Relaxed point defects in Hf5Si3 (P63/mcm)

Each is one defect in a periodic cell, named by the atoms that it adds and removes. Nearby atoms may have rearranged, and its site needn't be the most stable one. Unless it was free, the lattice is the bulk crystal's, which may come from another functional.

One interstitial S atom (Hf40SSi24), relaxed in r2SCAN with the lattice free:
65
Lattice="-7.8729 0 -5.5 7.8744 0 -5.502 0 -13.6533 0" pbc="T T T"
Si 0.819 -6.877 -9.703
Hf -0.992 -11.983 -9.644
Si 1.533 -11.062 -9.64
Si 1.533 -2.692 -9.64
Hf -0.992 -1.771 -9.644
Hf 0.023 -9.143 -8.275
Hf 0.023 -4.611 -8.275
Hf 0.997 -11.987 -6.892
Si -1.533 -11.041 -6.896
Si 2.389 -9.579 -6.869
Si -5.472 -9.549 -6.916
Hf -2.938 -8.613 -6.907
Si -0.875 -6.877 -6.917
Hf -2.938 -5.141 -6.907
Si -5.472 -4.205 -6.916
Si 2.389 -4.175 -6.869
Si -1.533 -2.713 -6.896
Hf 0.997 -1.767 -6.892
Si -4.797 -0.05 -6.91
Hf -1.996 -0.05 -6.899
Si 3.083 -0.05 -6.921
Hf 4.976 -8.666 -6.829
Hf 1.888 -6.877 -6.829
Hf 4.976 -5.087 -6.829
Hf -3.941 -11.446 -5.529
Hf 3.952 -11.446 -5.522
Hf 0.005 -9.158 -5.525
Hf 0.005 -4.596 -5.525
Hf -3.941 -2.308 -5.529
Hf 3.952 -2.308 -5.522
Hf -0.986 -11.987 -4.158
Si 1.544 -11.041 -4.154
Si -2.379 -9.579 -4.181
Hf -4.965 -8.666 -4.221
Hf -1.878 -6.877 -4.221
Hf -4.965 -5.087 -4.221
Si -2.379 -4.175 -4.181
Si 1.544 -2.713 -4.154
Hf -0.986 -1.767 -4.158
Hf -5.876 -0.05 -4.155
Hf 2.006 -0.05 -4.151
Si 5.482 -9.549 -4.134
Hf 2.948 -8.613 -4.143
Si 0.885 -6.877 -4.134
Hf 5.909 -6.877 -4.144
Hf 2.948 -5.141 -4.143
Si 5.482 -4.205 -4.134
Si -3.072 -0.05 -4.129
Si 4.808 -0.05 -4.14
Hf -3.932 -11.405 -2.774
Hf 3.942 -11.431 -2.775
Hf -0.012 -9.143 -2.775
S -3.932 -6.877 -2.774
Hf -0.012 -4.611 -2.775
Hf -3.932 -2.348 -2.774
Hf 3.942 -2.322 -2.775
Hf 1.002 -11.983 -1.406
Si -1.523 -11.062 -1.411
Hf 1.974 -6.877 -1.406
Si -1.523 -2.692 -1.411
Hf 1.002 -1.771 -1.406
Hf -1.988 -0.05 -1.393
Si -0.809 -6.877 -1.348
Hf 0.004 -9.183 -0.024
Hf 0.004 -4.571 -0.024

One interstitial C atom (CHf40Si24), relaxed in r2SCAN with the lattice free:
65
Lattice="-7.8522 0 -5.4915 7.8506 0 -5.4891 0 -13.6088 0" pbc="T T T"
Hf -0.942 -11.946 -9.653
Hf -0.942 -1.646 -9.653
Si 1.569 -10.906 -9.59
Hf -1.934 -6.796 -9.607
Si 0.867 -6.796 -9.63
Si 1.569 -2.687 -9.59
Hf -3.911 -11.311 -8.24
Hf 0.006 -9.054 -8.234
Hf 0.006 -4.538 -8.234
Hf -3.911 -2.282 -8.24
Si -4.719 -13.601 -6.896
Hf -1.951 -13.601 -6.868
Si 3.095 -13.601 -6.865
Hf 1.009 -11.886 -6.862
Si -1.518 -10.946 -6.87
Si -5.453 -9.464 -6.859
Si 2.405 -9.458 -6.867
Hf -2.924 -8.516 -6.864
Hf 4.929 -8.508 -6.872
Si -0.851 -6.796 -6.861
Hf 1.949 -6.796 -6.867
Hf -2.924 -5.076 -6.864
Hf 4.929 -5.084 -6.872
Si -5.453 -4.128 -6.859
Si 2.405 -4.134 -6.867
Si -1.518 -2.646 -6.87
Hf 1.009 -1.707 -6.862
C -7.837 -13.601 -5.496
Hf -3.924 -11.342 -5.495
Hf 3.953 -11.342 -5.494
Hf -7.837 -9.086 -5.496
Hf 0.015 -9.066 -5.494
Hf -7.837 -4.506 -5.496
Hf 0.015 -4.527 -5.494
Hf -3.924 -2.251 -5.495
Hf 3.953 -2.251 -5.494
Hf -5.931 -13.601 -4.158
Si -3.065 -13.601 -4.123
Hf 1.981 -13.601 -4.121
Si 4.749 -13.601 -4.092
Hf -0.979 -11.886 -4.127
Si 1.547 -10.946 -4.119
Si -2.375 -9.458 -4.122
Si 5.482 -9.464 -4.13
Hf -4.899 -8.508 -4.117
Hf 2.953 -8.516 -4.125
Hf -1.919 -6.796 -4.122
Si 0.88 -6.796 -4.127
Hf -4.899 -5.084 -4.117
Hf 2.953 -5.076 -4.125
Si -2.375 -4.134 -4.122
Si 5.482 -4.128 -4.13
Si 1.547 -2.646 -4.119
Hf -0.979 -1.707 -4.127
Hf 0.024 -9.054 -2.755
Hf 0.024 -4.538 -2.755
Hf -3.91 -11.333 -2.75
Hf -3.91 -2.259 -2.75
Si -1.54 -10.906 -1.399
Si -0.838 -6.796 -1.358
Hf 1.963 -6.796 -1.382
Si -1.54 -2.687 -1.399
Hf -1.89 -13.601 -1.342
Hf 0.971 -11.946 -1.336
Hf 0.971 -1.646 -1.336

One interstitial B atom (BHf40Si24), relaxed in r2SCAN with the lattice free:
65
Lattice="-7.8613 0 -5.4988 7.8617 0 -5.4994 0 -13.6166 0" pbc="T T T"
Hf 0.003 -9.085 -10.984
Hf 0.003 -4.531 -10.984
B 0.003 0 -10.984
Hf -0.97 -11.933 -9.62
Si 1.558 -10.922 -9.607
Hf -1.946 -6.808 -9.606
Si 0.861 -6.808 -9.618
Si 1.558 -2.694 -9.607
Hf -0.97 -1.683 -9.62
Hf 1.941 0 -9.618
Hf -3.928 -11.334 -8.235
Hf 3.933 -11.347 -8.235
Hf -0.003 -9.072 -8.23
Hf -0.003 -4.544 -8.23
Hf -3.928 -2.281 -8.235
Hf 3.933 -2.268 -8.235
Si -1.531 -10.957 -6.861
Si -5.468 -9.471 -6.852
Si 2.394 -9.469 -6.865
Hf -2.941 -8.523 -6.855
Hf 4.92 -8.518 -6.868
Si -0.863 -6.808 -6.861
Hf 1.938 -6.808 -6.857
Hf -2.941 -5.093 -6.855
Hf 4.92 -5.098 -6.868
Si -5.468 -4.145 -6.852
Si 2.394 -4.147 -6.865
Si -1.531 -2.659 -6.861
Si -4.745 0 -6.864
Hf -1.967 0 -6.854
Hf 5.925 0 -6.852
Hf 0.995 -11.902 -6.843
Hf 0.995 -1.714 -6.843
Si 3.081 0 -6.848
Hf -3.931 -11.345 -5.485
Hf 3.936 -11.345 -5.486
Hf 0.002 -9.074 -5.485
Hf 0.002 -4.542 -5.485
Hf -3.931 -2.271 -5.485
Hf 3.936 -2.271 -5.486
Hf -0.991 -11.902 -4.127
Si 1.536 -10.957 -4.109
Si -2.39 -9.469 -4.106
Si 5.473 -9.471 -4.119
Hf -4.915 -8.518 -4.102
Hf 2.946 -8.523 -4.115
Hf -1.933 -6.808 -4.114
Si 0.868 -6.808 -4.11
Hf -4.915 -5.098 -4.102
Hf 2.946 -5.093 -4.115
Si -2.39 -4.147 -4.106
Si 5.473 -4.145 -4.119
Si 1.536 -2.659 -4.109
Hf -0.991 -1.714 -4.127
Si -3.076 0 -4.123
Hf 1.972 0 -4.117
Si 4.749 0 -4.107
Hf 0.008 -9.072 -2.741
Hf 0.008 -4.544 -2.741
Hf 0.975 -11.933 -1.351
Si -1.554 -10.922 -1.364
Si -0.856 -6.808 -1.353
Hf 1.951 -6.808 -1.365
Si -1.554 -2.694 -1.364
Hf 0.975 -1.683 -1.351

One interstitial F atom (FHf40Si24), relaxed in r2SCAN with the lattice free:
65
Lattice="-7.8549 0 -5.4895 7.8551 0 -5.4897 0 -13.6308 0" pbc="T T T"
Hf -0.991 -11.856 -9.647
Si 1.565 -10.958 -9.611
Hf -1.909 -6.811 -9.593
Si 0.889 -6.811 -9.575
Si 1.565 -2.664 -9.611
Hf -0.991 -1.767 -9.647
F 0.031 -13.627 -8.219
Hf -3.879 -11.368 -8.218
Hf 3.942 -11.368 -8.219
Hf 0.031 -9.105 -8.219
Hf 0.031 -4.517 -8.219
Hf -3.879 -2.255 -8.218
Hf 3.942 -2.255 -8.219
Si 2.431 -9.458 -6.85
Si -0.826 -6.811 -6.862
Si 2.431 -4.164 -6.85
Si -4.765 -13.627 -6.846
Hf -1.997 -13.627 -6.8
Si 3.113 -13.627 -6.814
Hf 5.908 -13.627 -6.847
Hf 1.054 -11.856 -6.79
Si -1.503 -10.958 -6.826
Si -5.429 -9.473 -6.848
Hf -2.899 -8.539 -6.844
Hf 4.955 -8.535 -6.85
Hf -5.883 -6.811 -6.841
Hf 1.972 -6.811 -6.844
Hf -2.899 -5.084 -6.844
Hf 4.955 -5.088 -6.85
Si -5.429 -4.15 -6.848
Si -1.503 -2.664 -6.826
Hf 1.054 -1.767 -6.79
Hf -3.896 -11.356 -5.474
Hf 3.959 -11.337 -5.474
Hf -7.83 -9.075 -5.475
Hf 0.038 -9.075 -5.472
Hf -7.83 -4.547 -5.475
Hf 0.038 -4.547 -5.472
Hf -3.896 -2.266 -5.474
Hf 3.959 -2.286 -5.474
Hf -5.796 -13.627 -4.148
Si -3.028 -13.627 -4.101
Hf 2.01 -13.627 -4.1
Si 4.805 -13.627 -4.134
Hf -0.962 -11.897 -4.105
Si 1.568 -10.963 -4.09
Si -2.363 -9.473 -4.099
Si 5.487 -9.458 -4.097
Hf -4.893 -8.539 -4.103
Hf 2.963 -8.535 -4.098
Hf -1.91 -6.811 -4.106
Si 0.891 -6.811 -4.093
Hf -4.893 -5.084 -4.103
Hf 2.963 -5.088 -4.098
Si 5.487 -4.164 -4.097
Si -2.363 -4.15 -4.099
Si 1.568 -2.659 -4.09
Hf -0.962 -1.725 -4.105
Hf 0.031 -9.083 -2.729
Hf 0.031 -4.539 -2.729
Hf 1.025 -11.897 -1.353
Si -1.505 -10.963 -1.368
Si -0.828 -6.811 -1.365
Si -1.505 -2.659 -1.368
Hf 1.025 -1.725 -1.353

One interstitial He atom (HeHf40Si24), relaxed in r2SCAN with the lattice free:
65
Lattice="-7.8581 -0.0002 -5.4981 7.8581 0 -5.4981 -0.0001 -13.6352 -0.0003" pbc="T T T"
He -0.012 -13.601 -9.645
Hf -1.054 -11.786 -9.647
Si 1.517 -10.952 -9.647
Si 0.847 -6.783 -9.647
Si 1.517 -2.612 -9.647
Hf -1.055 -1.779 -9.648
Hf -0.013 -9.054 -8.272
Hf -0.013 -4.511 -8.272
Si -4.783 -13.6 -6.907
Hf -1.976 -13.6 -6.873
Si 3.075 -13.6 -6.891
Hf 0.986 -11.882 -6.871
Si -1.541 -10.936 -6.892
Si -5.476 -9.444 -6.898
Si 2.382 -9.444 -6.899
Hf -2.945 -8.51 -6.893
Hf 4.913 -8.51 -6.904
Si -0.872 -6.783 -6.896
Hf 1.93 -6.782 -6.902
Hf -2.945 -5.055 -6.892
Hf 4.912 -5.055 -6.904
Si -5.476 -4.121 -6.898
Si 2.382 -4.121 -6.899
Si -1.541 -2.629 -6.892
Hf 0.987 -1.683 -6.872
Hf -3.936 -11.327 -5.524
Hf 3.924 -11.322 -5.524
Hf -0.011 -9.053 -5.523
Hf -0.011 -4.512 -5.523
Hf -3.936 -2.238 -5.524
Hf 3.924 -2.243 -5.524
Hf -5.78 -13.6 -4.15
Si -3.047 -13.6 -4.149
Hf 1.984 -13.6 -4.149
Si 4.794 -13.6 -4.149
Hf -0.996 -11.869 -4.149
Si 1.531 -10.935 -4.148
Si -2.405 -9.444 -4.149
Si 5.435 -9.415 -4.149
Hf -4.939 -8.515 -4.149
Hf 2.915 -8.505 -4.149
Hf -1.961 -6.782 -4.149
Si 0.841 -6.782 -4.149
Hf 5.903 -6.782 -4.149
Hf 2.915 -5.06 -4.149
Hf -4.939 -5.049 -4.149
Si -2.405 -4.121 -4.149
Si 5.435 -4.15 -4.149
Si 1.531 -2.63 -4.149
Hf -0.996 -1.696 -4.149
Hf -3.936 -11.327 -2.774
Hf 3.925 -11.322 -2.774
Hf -0.011 -9.053 -2.775
Hf -0.011 -4.512 -2.775
Hf -3.936 -2.238 -2.774
Hf 3.925 -2.243 -2.774
Hf -1.976 -13.6 -1.424
Hf 0.986 -11.882 -1.425
Si -1.541 -10.935 -1.406
Si -0.872 -6.782 -1.402
Hf 1.93 -6.782 -1.396
Si -1.541 -2.629 -1.406
Hf 0.986 -1.683 -1.425
Hf -0.013 -9.054 -0.026
Hf -0.013 -4.511 -0.026
